Relaxed crystal structures

V(PO4)(OH) (C2/c), relaxed in r2SCAN:
{"group": "C2/c", "cell": {"a": 7.212, "b": 7.184, "c": 7.196, "beta": 118.6}, "sites": [["V", "4c", 0.25, 0.25, 0], ["H", "4e", 0, 0.5209, 0.25], ["P", "4e", 0, 0.1228, 0.25], ["O", "4e", 0, 0.6564, 0.25], ["O", "8f", 0.1004, 0.2536, 0.1537], ["O", "8f", 0.1709, 0.0046, 0.4243]]}

VPO4·H2O (C2/c), relaxed in r2SCAN:
{"group": "C2/c", "cell": {"a": 6.661, "b": 7.867, "c": 7.352, "beta": 114.92}, "sites": [["V", "4c", 0.25, 0.25, 0], ["H", "8f", 0.0896, 0.0434, 0.7009], ["P", "4e", 0, 0.4201, 0.25], ["O", "4e", 0, 0.8819, 0.25], ["O", "8f", 0.0274, 0.3086, 0.0916], ["O", "8f", 0.2086, 0.4676, 0.8501]]}

VPS (Pmn21), relaxed in r2SCAN:
{"group": "Pmn2_1", "cell": {"a": 3.279, "b": 4.992, "c": 6.051}, "sites": [["V", "2a", 0, 0.2433, 0], ["P", "2a", 0, 0.4183, 0.3769], ["S", "2a", 0, 0.0881, 0.6059]]}

Mn3VPN5 (P21), relaxed in r2SCAN:
{"group": "P2_1", "cell": {"a": 5.411, "b": 5.208, "c": 8.435, "beta": 109}, "sites": [["Mn", "2a", 0.6301, 0.0042, 0.0997], ["Mn", "2a", 0.2429, -0.0048, 0.3053], ["Mn", "2a", 0.8224, 0, 0.5075], ["V", "2a", 0.0212, -0.0034, 0.8975], ["P", "2a", 0.418, 0.0063, 0.6993], ["N", "2a", 0.4231, 0.3203, 0.7011], ["N", "2a", 0.0254, 0.3572, 0.9122], ["N", "2a", 0.6511, 0.4023, 0.1313], ["N", "2a", 0.2841, 0.393, 0.2834], ["N", "2a", 0.7972, 0.3945, 0.4696]]}

VPSe3 (Cmc21), relaxed in r2SCAN:
{"group": "Cmc2_1", "cell": {"a": 10.841, "b": 6.26, "c": 13.927}, "sites": [["V", "8b", 0.3333, 0.1659, 0], ["P", "4a", 0, 0.1659, 0.0789], ["P", "4a", 0, 0.1662, 0.9213], ["Se", "4a", 0, 0.5078, 0.119], ["Se", "8b", 0.1709, 0.9949, 0.1192], ["Se", "4a", 0, 0.8241, 0.881], ["Se", "8b", 0.171, 0.3369, 0.881]]}

Mn2VPN4 (P21), relaxed in r2SCAN:
{"group": "P2_1", "cell": {"a": 5.634, "b": 4.783, "c": 6.547, "beta": 88.78}, "sites": [["Mn", "2a", 0.5784, -0.0054, 0.1128], ["Mn", "2a", 0.0786, 0, 0.3794], ["V", "2a", 0.072, -0.0114, 0.8661], ["P", "2a", 0.5732, 0.0036, 0.6179], ["N", "2a", 0.5531, 0.3524, 0.583], ["N", "2a", 0.0694, 0.4028, 0.8834], ["N", "2a", 0.5705, 0.4246, 0.1725], ["N", "2a", 0.1477, 0.423, 0.3716]]}

V2(PO4)F (I41/amd), relaxed in r2SCAN:
{"group": "I4_1/amd", "origin": 2, "cell": {"a": 5.387, "c": 13.013}, "sites": [["V", "8c", 0, 0, 0], ["P", "4b", 0, 0.25, 0.375], ["F", "4a", 0, 0.75, 0.125], ["O", "16h", 0, 0.0127, 0.3091]]}

V2(PO4)F (Cc), relaxed in r2SCAN:
{"group": "Cc", "cell": {"a": 7.88, "b": 7.892, "c": 7.288, "beta": 122.16}, "sites": [["V", "4a", 0, 0.5081, 0], ["V", "4a", 0.2554, 0.2499, -0.0054], ["P", "4a", 0.9964, 0.1063, 0.266], ["O", "4a", -0.0018, 0.6272, 0.2555], ["F", "4a", 0.0273, 0.2248, 0.102], ["O", "4a", 0.8139, 0.0008, 0.1233], ["O", "4a", 0.1873, 0.0063, 0.3794], ["O", "4a", 0.9653, 0.2364, 0.3954]]}

NaVO(PO4) (Cc), relaxed in r2SCAN:
{"group": "Cc", "cell": {"a": 6.53, "b": 8.456, "c": 7.017, "beta": 114.86}, "sites": [["Na", "4a", 0, 0.8331, 0.25], ["V", "4a", 0.0031, 0.5085, 0.0121], ["P", "4a", 0.0033, 0.1824, 0.2385], ["O", "4a", 0.1862, 0.0715, 0.3893], ["O", "4a", 0.8196, 0.0735, 0.0829], ["O", "4a", 0.1019, 0.2873, 0.1166], ["O", "4a", 0.9026, 0.2853, 0.3603], ["O", "4a", 0.0058, 0.5666, 0.238]]}
